Relaxed structures from a DFT study of gaseous AlMe2(SMe); name: (methanethiolato)dimethylaluminium

They can include metastable forms and fragments. An ion may have rearranged or come apart. Learned potentials proposed many of the starting structures.

The neutral form of AlMe2(SMe) (1 Al, 3 C, 9 H and 1 S atoms, singlet), relaxed in ωB97X-D3(BJ):
14
pbc="F F F"
Al 0.523 0.177 -0.366
C 2.036 0.706 -1.47
H 1.813 0.649 -2.547
H 2.914 0.066 -1.273
H 2.346 1.741 -1.244
C 0.519 0.16 1.584
H -0.146 0.946 1.983
H 0.146 -0.798 1.986
H 1.523 0.335 2.004
C -2.41 -0.825 -0.02
S -1.299 -0.415 -1.402
H -2.47 -0.005 0.708
H -3.412 -0.996 -0.436
H -2.084 -1.74 0.493

The cation of AlMe2(SMe) (1 Al, 3 C, 9 H and 1 S atoms, charge +1, doublet), relaxed in ωB97X-D3(BJ):
14
pbc="F F F"
Al 0.681 0.447 -0.152
C 1.877 0.633 -1.636
H 1.627 1.527 -2.234
H 1.818 -0.235 -2.314
H 2.922 0.731 -1.3
C 0.592 0.318 1.762
H -0.234 0.909 2.191
H 0.454 -0.73 2.081
H 1.532 0.672 2.215
C -2.319 -0.941 -0.033
S -1.547 0.314 -1.033
H -1.996 -0.863 1.015
H -3.409 -0.861 -0.132
H -1.996 -1.921 -0.431

The anion of AlMe2(SMe) (1 Al, 3 C, 9 H and 1 S atoms, charge -1, doublet), relaxed in ωB97X-D3(BJ):
14
pbc="F F F"
Al 0.214 -0.791 -0.288
C -1.608 -0.383 0.45
H -2.313 -1.21 0.246
H -2.01 0.531 -0.032
H -1.609 -0.214 1.541
C 0.199 -1.099 -2.268
H -0.4 -1.988 -2.54
H -0.246 -0.225 -2.783
H 1.214 -1.245 -2.678
C 1.288 1.343 1.797
S 1.561 1.043 0.029
H 1.945 2.161 2.135
H 0.245 1.631 1.999
H 1.519 0.445 2.393
